Relaxed structures: P4/nmm HfSiS(001) on Fm-3m MgS(100)

10 cells of HfSiS(001) on 9 of MgS(100), with [3-10] along [011]; the film is strained by −1.1% and −1.1% in the plane and +1.2% along its normal. The learned potential PET-MAD placed the film on the substrate, for up to three pairs of terminations. DFT then relaxed up to 6 Å on each side of the interface, with the rest of the substrate held and the rest of the film rigid, and the same atoms of each slab alone.

The interface (40 Hf, 63 Mg, 103 S and 40 Si atoms), relaxed in r2SCAN+rVV10:
246
Lattice="10.9889 0 0 0 10.9889 0 0 0 48" pbc="T T F"
S 1.83 1.828 7.442
S 5.493 1.828 7.442
S 9.156 1.828 7.442
S 1.83 5.491 7.442
S 5.493 5.491 7.442
S 9.156 5.491 7.442
S 1.83 9.153 7.442
S 5.493 9.153 7.442
S 9.156 9.153 7.442
Mg 3.66 -0.001 7.625
Mg 7.323 -0.001 7.625
Mg 10.986 -0.001 7.625
Mg 3.66 3.662 7.625
Mg 7.323 3.662 7.625
Mg 10.986 3.662 7.625
Mg 3.66 7.325 7.625
Mg 7.323 7.325 7.625
Mg 10.986 7.325 7.625
Mg 1.831 1.831 10.053
Mg 5.494 1.831 10.053
Mg 9.157 1.831 10.053
S -0.001 3.66 10.133
S 3.662 3.66 10.133
S 7.325 3.66 10.133
Mg 1.831 5.494 10.053
Mg 5.494 5.494 10.053
Mg 9.157 5.494 10.053
S -0.001 7.323 10.133
S 3.662 7.323 10.133
S 7.325 7.323 10.133
Mg 1.831 9.156 10.053
Mg 5.494 9.156 10.053
Mg 9.157 9.156 10.053
S -0.001 10.986 10.133
S 3.662 10.986 10.133
S 7.325 10.986 10.133
Mg 0 0 12.697
Mg 3.663 0 12.697
Mg 7.326 0 12.697
S 1.831 1.831 12.697
S 5.494 1.831 12.697
S 9.157 1.831 12.697
Mg 0 3.663 12.697
Mg 3.663 3.663 12.697
Mg 7.326 3.663 12.697
S 1.831 5.494 12.697
S 5.494 5.494 12.697
S 9.157 5.494 12.697
Mg 0 7.326 12.697
Mg 3.663 7.326 12.697
Mg 7.326 7.326 12.697
S 1.831 9.157 12.697
S 5.494 9.157 12.697
S 9.157 9.157 12.697
S 0 0 15.287
S 3.663 0 15.287
S 7.326 0 15.287
Mg 1.831 1.831 15.287
Mg 5.494 1.831 15.287
Mg 9.157 1.831 15.287
S 0 3.663 15.287
S 3.663 3.663 15.287
S 7.326 3.663 15.287
Mg 1.831 5.494 15.287
Mg 5.494 5.494 15.287
Mg 9.157 5.494 15.287
S 0 7.326 15.287
S 3.663 7.326 15.287
S 7.326 7.326 15.287
Mg 1.831 9.157 15.287
Mg 5.494 9.157 15.287
Mg 9.157 9.157 15.287
Mg 0 0 17.877
Mg 3.663 0 17.877
Mg 7.326 0 17.877
S 1.831 1.831 17.877
S 5.494 1.831 17.877
S 9.157 1.831 17.877
Mg 0 3.663 17.877
Mg 3.663 3.663 17.877
Mg 7.326 3.663 17.877
S 1.831 5.494 17.877
S 5.494 5.494 17.877
S 9.157 5.494 17.877
Mg 0 7.326 17.877
Mg 3.663 7.326 17.877
Mg 7.326 7.326 17.877
S 1.831 9.157 17.877
S 5.494 9.157 17.877
S 9.157 9.157 17.877
S 7.338 0.008 20.437
S 7.319 3.656 20.44
S 0.007 7.316 20.439
S 3.655 7.336 20.438
S 7.326 7.325 20.423
S 0.02 0 20.471
S 3.667 0.021 20.468
Mg 1.833 1.835 20.524
Mg 5.488 1.845 20.508
Mg 9.17 1.82 20.509
S 10.987 3.646 20.476
S 3.645 3.668 20.473
Mg 1.818 5.486 20.51
Mg 5.477 5.499 20.493
Mg 9.154 5.477 20.495
Mg 1.843 9.168 20.507
Mg 5.499 9.175 20.49
Mg 9.175 9.154 20.492
Mg 7.352 0.002 22.932
Mg 7.307 3.659 22.937
Mg -0.001 7.305 22.936
Mg 7.324 7.325 22.899
Mg 3.656 7.351 22.933
Mg 3.693 0.038 23.007
Mg 10.965 3.63 23.028
Mg 3.631 3.695 23.02
Mg 0.04 10.966 23.014
S 9.162 1.78 23.13
S 5.505 1.88 23.123
S 1.78 5.504 23.133
S 5.451 5.542 23.077
S 9.109 5.452 23.082
S 9.198 9.111 23.073
S 1.879 9.16 23.121
S 5.539 9.199 23.068
S 1.841 1.837 23.206
S 4.071 0.748 26.269
S 7.377 1.902 26.316
S 10.686 3.043 26.256
S 3.034 4.08 26.261
S 6.321 5.185 26.342
S 9.594 6.335 26.337
S 1.892 7.389 26.316
S 5.172 8.453 26.348
S 8.44 9.607 26.343
S 0.738 10.696 26.264
Hf 9.567 0.81 27.301
Hf 1.885 1.896 27.265
Hf 5.192 2.986 27.305
Hf 8.489 4.104 27.318
Hf 0.798 5.204 27.3
Hf 4.093 6.283 27.322
Hf 7.382 7.393 27.341
Hf 10.671 8.501 27.321
Hf 2.975 9.579 27.306
Hf 6.271 10.683 27.323
Si 2.429 0.252 29.433
Si 7.928 0.254 29.448
Si 5.728 1.346 29.448
Si 0.24 1.354 29.431
Si 3.531 2.441 29.432
Si 9.034 2.451 29.445
Si 1.342 3.543 29.431
Si 6.834 3.543 29.448
Si 4.636 4.636 29.447
Si 10.137 4.648 29.445
Si 2.438 5.739 29.446
Si 0.242 6.845 29.447
Si 3.531 7.938 29.449
Si 1.334 9.044 29.447
Si 4.624 10.137 29.448
Si 10.125 10.149 29.446
Si 7.936 5.742 29.456
Si 5.732 6.838 29.457
Si 9.031 7.947 29.457
Si 6.827 9.042 29.458
Hf 4.084 0.799 31.603
Hf 7.381 1.898 31.603
Hf 10.678 2.997 31.603
Hf 2.985 4.096 31.603
Hf 6.282 5.194 31.603
Hf 9.579 6.293 31.603
Hf 1.886 7.392 31.603
Hf 5.183 8.491 31.603
Hf 8.48 9.59 31.603
Hf 0.787 10.689 31.603
S 9.579 0.799 32.515
S 1.887 1.898 32.515
S 5.183 2.997 32.515
S 8.48 4.095 32.515
S 0.788 5.194 32.515
S 4.084 6.293 32.515
S 7.381 7.392 32.515
S 10.678 8.491 32.515
S 2.986 9.59 32.515
S 6.282 10.689 32.515
S 4.084 0.798 34.479
S 7.381 1.897 34.479
S 10.677 2.996 34.479
S 2.985 4.095 34.479
S 6.282 5.194 34.479
S 9.578 6.293 34.479
S 1.886 7.391 34.479
S 5.183 8.49 34.479
S 8.479 9.589 34.479
S 0.787 10.688 34.479
Hf 9.578 0.797 35.391
Hf 1.886 1.896 35.391
Hf 5.183 2.995 35.391
Hf 8.479 4.094 35.391
Hf 0.787 5.193 35.391
Hf 4.084 6.292 35.391
Hf 7.38 7.391 35.391
Hf 10.677 8.49 35.391
Hf 2.985 9.589 35.391
Hf 6.281 10.688 35.391
Si 2.432 0.249 37.525
Si 7.928 0.251 37.526
Si 0.236 1.35 37.526
Si 5.729 1.347 37.525
Si 3.533 2.449 37.526
Si 9.026 2.446 37.525
Si 1.333 3.545 37.525
Si 6.829 3.548 37.526
Si 4.63 4.644 37.525
Si 10.126 4.646 37.526
Si 2.434 5.745 37.526
Si 7.927 5.743 37.525
Si 0.234 6.842 37.525
Si 5.73 6.844 37.526
Si 3.531 7.941 37.525
Si 9.027 7.943 37.526
Si 1.335 9.042 37.526
Si 6.828 9.04 37.525
Si 4.631 10.141 37.526
Si 10.124 10.139 37.525
Hf 4.083 0.8 39.651
Hf 7.38 1.899 39.651
Hf 10.677 2.998 39.651
Hf 2.985 4.097 39.651
Hf 6.281 5.196 39.651
Hf 9.578 6.294 39.651
Hf 1.886 7.393 39.651
Hf 5.182 8.492 39.651
Hf 8.479 9.591 39.651
Hf 0.787 10.69 39.651
S 9.578 0.8 40.648
S 1.885 1.899 40.648
S 5.182 2.997 40.648
S 8.479 4.096 40.648
S 0.787 5.195 40.648
S 4.083 6.294 40.648
S 7.38 7.393 40.648
S 10.677 8.492 40.648
S 2.984 9.591 40.648
S 6.281 10.69 40.648

The strained slab of P4/nmm HfSiS(001) alone (40 Hf, 40 S and 40 Si atoms), relaxed in r2SCAN+rVV10:
120
Lattice="10.9889 0 0 0 10.9889 0 0 0 28" pbc="T T F"
S 4.086 0.797 6.793
S 7.382 1.896 6.793
S 10.679 2.994 6.793
S 2.987 4.093 6.793
S 6.283 5.192 6.793
S 9.58 6.291 6.793
S 1.888 7.39 6.793
S 5.185 8.489 6.793
S 8.481 9.588 6.793
S 0.789 10.687 6.793
Hf 9.58 0.797 7.809
Hf 1.888 1.896 7.809
Hf 5.185 2.994 7.809
Hf 8.481 4.093 7.809
Hf 0.789 5.192 7.809
Hf 4.086 6.291 7.809
Hf 7.382 7.39 7.809
Hf 10.679 8.489 7.809
Hf 2.987 9.588 7.809
Hf 6.283 10.687 7.809
Si 2.437 0.247 9.947
Si 7.932 0.247 9.947
Si 0.239 1.346 9.947
Si 5.734 1.346 9.947
Si 3.536 2.445 9.947
Si 9.031 2.445 9.947
Si 1.338 3.544 9.947
Si 6.833 3.544 9.947
Si 4.635 4.643 9.947
Si 10.13 4.643 9.947
Si 2.437 5.742 9.947
Si 7.932 5.742 9.947
Si 0.24 6.841 9.947
Si 5.734 6.841 9.947
Si 3.536 7.939 9.947
Si 9.031 7.94 9.947
Si 1.339 9.038 9.947
Si 6.833 9.038 9.947
Si 4.635 10.137 9.947
Si 10.13 10.137 9.947
Hf 4.086 0.797 12.104
Hf 7.382 1.896 12.104
Hf 10.679 2.994 12.104
Hf 2.987 4.093 12.104
Hf 6.283 5.192 12.104
Hf 9.58 6.291 12.104
Hf 1.888 7.39 12.104
Hf 5.184 8.489 12.104
Hf 8.481 9.588 12.104
Hf 0.789 10.687 12.104
S 9.58 0.797 13.016
S 1.888 1.895 13.016
S 5.185 2.994 13.016
S 8.481 4.093 13.016
S 0.789 5.192 13.016
S 4.086 6.291 13.016
S 7.383 7.39 13.016
S 10.679 8.489 13.016
S 2.987 9.588 13.016
S 6.284 10.687 13.016
S 4.085 0.796 14.98
S 7.382 1.895 14.98
S 10.679 2.994 14.98
S 2.987 4.093 14.98
S 6.283 5.191 14.98
S 9.58 6.29 14.98
S 1.888 7.389 14.98
S 5.184 8.488 14.98
S 8.481 9.587 14.98
S 0.789 10.686 14.98
Hf 9.58 0.795 15.893
Hf 1.887 1.894 15.893
Hf 5.184 2.993 15.893
Hf 8.481 4.092 15.893
Hf 0.789 5.191 15.893
Hf 4.085 6.29 15.893
Hf 7.382 7.389 15.893
Hf 10.678 8.488 15.893
Hf 2.986 9.586 15.893
Hf 6.283 10.685 15.893
Si 2.434 0.246 18.027
Si 7.93 0.249 18.028
Si 0.237 1.348 18.028
Si 5.73 1.345 18.027
Si 3.534 2.446 18.028
Si 9.027 2.444 18.027
Si 1.335 3.543 18.027
Si 6.831 3.545 18.028
Si 4.632 4.642 18.027
Si 10.127 4.644 18.028
Si 2.435 5.743 18.028
Si 7.928 5.741 18.027
Si 0.236 6.84 18.027
Si 5.732 6.842 18.028
Si 3.533 7.939 18.027
Si 9.028 7.941 18.028
Si 1.336 9.04 18.028
Si 6.829 9.037 18.027
Si 4.633 10.139 18.028
Si 10.126 10.136 18.027
Hf 4.085 0.798 20.152
Hf 7.382 1.897 20.152
Hf 10.678 2.996 20.152
Hf 2.986 4.095 20.152
Hf 6.283 5.193 20.152
Hf 9.579 6.292 20.152
Hf 1.887 7.391 20.152
Hf 5.184 8.49 20.152
Hf 8.48 9.589 20.152
Hf 0.788 10.688 20.152
S 9.579 0.797 21.149
S 1.887 1.896 21.149
S 5.184 2.995 21.149
S 8.48 4.094 21.149
S 0.788 5.193 21.149
S 4.085 6.292 21.149
S 7.381 7.391 21.149
S 10.678 8.49 21.149
S 2.986 9.588 21.149
S 6.283 10.687 21.149
